Relaxed surfaces of Zr5C3N2 (R-3m)

Miller indices refer to the conventional cell with roughly a = 3.3 Å, c = 40.4 Å. A slab's termination, or an adsorbate's site, needn't be the most stable one. Unless it was free, the lattice is the bulk crystal's, which may come from another functional.

A (0001) slab (6 C, 4 N and 10 Zr atoms), relaxed in r2SCAN with the first 10 atoms held:
20
Lattice="3.2961 0 0 0 5.709 0 0 0 28.4843" pbc="T T F"
Zr 0 0 11.511
Zr 1.648 2.854 11.511
N 0 1.903 12.876
N 1.648 4.757 12.876
Zr 1.648 0.951 14.252
Zr 0 3.806 14.252
C 0 0 15.535
C 1.648 2.854 15.535
Zr 0 1.903 16.93
Zr 1.648 4.757 16.93
N 0 0.052 7.86
Zr 1.648 4.862 8.767
Zr 0 1.823 8.861
C 1.648 0.963 10.18
C 0 3.796 10.246
C 1.648 0.933 18.327
C 0 3.816 18.289
Zr 0 0.083 19.581
Zr 1.648 2.73 19.699
N 0 1.824 20.625

A (0001) slab with H added as an adsorbate (12 C, 1 H, 8 N and 20 Zr atoms), relaxed in r2SCAN with the first 30 atoms held:
41
Lattice="3.2961 5.709 0 -3.2961 5.709 0 0 0 28.4843" pbc="T T F"
N 0 0.052 6.61
N 0 5.761 6.61
Zr -1.648 4.862 7.517
Zr 1.648 4.862 7.517
Zr 0 1.823 7.611
Zr 0 7.532 7.611
C -1.648 6.672 8.93
C 1.648 6.672 8.93
C 0 3.796 8.996
C 0 9.505 8.996
Zr 0 0 10.261
Zr -1.648 2.854 10.261
Zr 1.648 2.854 10.261
Zr 0 5.709 10.261
N 0 1.903 11.626
N -1.648 4.757 11.626
N 1.648 4.757 11.626
N 0 7.612 11.626
Zr 0 3.806 13.002
Zr -1.648 6.66 13.002
Zr 1.648 6.66 13.002
Zr 0 9.515 13.002
C 0 0 14.285
C -1.648 2.854 14.285
C 1.648 2.854 14.285
C 0 5.709 14.285
Zr 0 1.903 15.68
Zr -1.648 4.757 15.68
Zr 1.648 4.757 15.68
Zr 0 7.612 15.68
C -0.001 3.82 17.018
C -1.648 6.647 17.042
C 0.001 9.529 17.018
C 1.648 6.644 17.082
Zr -0.014 0.088 18.354
Zr 0.014 5.797 18.354
Zr 1.648 8.448 18.438
Zr -1.648 8.475 18.469
H 1.648 4.742 19.286
N -0.002 1.846 19.369
N 0.002 7.555 19.369

A (0001) slab with H added as an adsorbate (12 C, 1 H, 8 N and 20 Zr atoms), relaxed in r2SCAN with the first 30 atoms held:
41
Lattice="3.2961 5.709 0 -3.2961 5.709 0 0 0 28.4843" pbc="T T F"
N 0 1.824 6.609
N 0 7.533 6.609
Zr -1.648 8.439 7.535
Zr 1.648 8.439 7.535
Zr 0 0.083 7.653
Zr 0 5.792 7.653
C 0 3.816 8.945
C -1.648 6.642 8.908
C 1.648 6.642 8.908
C 0 9.525 8.945
Zr 0 1.903 10.304
Zr -1.648 4.757 10.304
Zr 1.648 4.757 10.304
Zr 0 7.612 10.304
C 0 0 11.699
C -1.648 2.854 11.699
C 1.648 2.854 11.699
C 0 5.709 11.699
Zr 0 3.806 12.982
Zr -1.648 6.66 12.982
Zr 1.648 6.66 12.982
Zr 0 9.515 12.982
N 0 1.903 14.358
N -1.648 4.757 14.358
N 1.648 4.757 14.358
N 0 7.612 14.358
Zr 0 0 15.724
Zr -1.648 2.854 15.724
Zr 1.648 2.854 15.724
Zr 0 5.709 15.724
C 0.004 3.79 16.994
C 1.648 6.669 17.031
C -0.004 9.499 16.994
C -1.648 6.671 17.061
Zr 0.004 1.811 18.376
Zr -0.004 7.52 18.376
Zr 1.648 4.83 18.487
Zr -1.648 4.856 18.468
H 1.648 2.872 19.302
N -0.003 0.04 19.374
N 0.003 5.749 19.374

A (0001) slab with H added as an adsorbate (12 C, 1 H, 8 N and 20 Zr atoms), relaxed in r2SCAN with the first 30 atoms held:
41
Lattice="3.2961 5.709 0 -3.2961 5.709 0 0 0 28.4843" pbc="T T F"
N 0 0.052 6.61
N 0 5.761 6.61
Zr -1.648 4.862 7.517
Zr 1.648 4.862 7.517
Zr 0 1.823 7.611
Zr 0 7.532 7.611
C -1.648 6.672 8.93
C 1.648 6.672 8.93
C 0 3.796 8.996
C 0 9.505 8.996
Zr 0 0 10.261
Zr -1.648 2.854 10.261
Zr 1.648 2.854 10.261
Zr 0 5.709 10.261
N 0 1.903 11.626
N -1.648 4.757 11.626
N 1.648 4.757 11.626
N 0 7.612 11.626
Zr 0 3.806 13.002
Zr -1.648 6.66 13.002
Zr 1.648 6.66 13.002
Zr 0 9.515 13.002
C 0 0 14.285
C -1.648 2.854 14.285
C 1.648 2.854 14.285
C 0 5.709 14.285
Zr 0 1.903 15.68
Zr -1.648 4.757 15.68
Zr 1.648 4.757 15.68
Zr 0 7.612 15.68
C 0 3.795 17.076
C -1.657 6.65 17.089
C 1.657 6.65 17.089
C 0 9.513 17.064
Zr 0 0.046 18.305
Zr 0 5.795 18.342
Zr -1.612 8.476 18.434
Zr 1.611 8.476 18.434
N 0 7.553 19.405
N 0 1.827 19.533
H 0 1.719 20.546
